Relaxed surfaces of Dy2Pt6Ga (C2/m)

Miller indices refer to the conventional cell with roughly a = 9.7 Å, b = 5.6 Å, c = 6.3 Å, beta = 103.8°. A slab's termination, or an adsorbate's site, needn't be the most stable one. Unless it was free, the lattice is the bulk crystal's, which may come from another functional.

A (001) slab (4 Dy, 2 Ga and 12 Pt atoms), relaxed in r2SCAN:
18
Lattice="5.5416 0 0 2.7412 4.8162 0 0 0 25.1523" pbc="T T F"
Pt 0.137 0.079 7.745
Pt 2.833 0.083 7.724
Pt 1.474 2.421 7.724
Dy 4.242 2.467 8.738
Ga 6.98 4.059 9.565
Dy 1.477 0.859 10.352
Pt 4.253 0.915 11.41
Pt 2.899 3.243 11.41
Pt 5.599 3.256 11.431
Pt 5.676 1.636 13.742
Pt 4.229 4.124 13.742
Pt 7.071 4.111 13.722
Dy 2.91 1.692 14.801
Ga 5.689 3.308 15.588
Dy 0.145 0.084 16.414
Pt 2.913 0.13 17.428
Pt 1.554 2.467 17.428
Pt 4.25 2.471 17.407

A (001) slab with CH3 added as an adsorbate (1 C, 4 Dy, 2 Ga, 3 H and 12 Pt atoms), relaxed in r2SCAN with the first 12 atoms held:
22
Lattice="5.5416 0 0 2.7412 4.8162 0 0 0 25.1523" pbc="T T F"
Pt 0.137 0.079 6.495
Pt 2.833 0.083 6.474
Pt 1.474 2.421 6.474
Dy 4.242 2.467 7.488
Ga 6.98 4.059 8.315
Dy 1.477 0.859 9.102
Pt 4.253 0.915 10.16
Pt 2.899 3.243 10.16
Pt 5.599 3.256 10.181
Pt 5.676 1.636 12.492
Pt 4.229 4.124 12.492
Pt 7.071 4.111 12.472
Dy 2.905 1.693 13.513
Ga 5.719 3.287 14.356
Dy 0.105 0.136 15.177
Pt 2.782 0.248 16.097
Pt 4.22 2.534 16.138
Pt 1.562 2.659 16.358
C 7.352 3.935 18.05
H 8.168 4.665 18.027
H 6.449 4.44 18.399
H 2.082 3.156 18.769
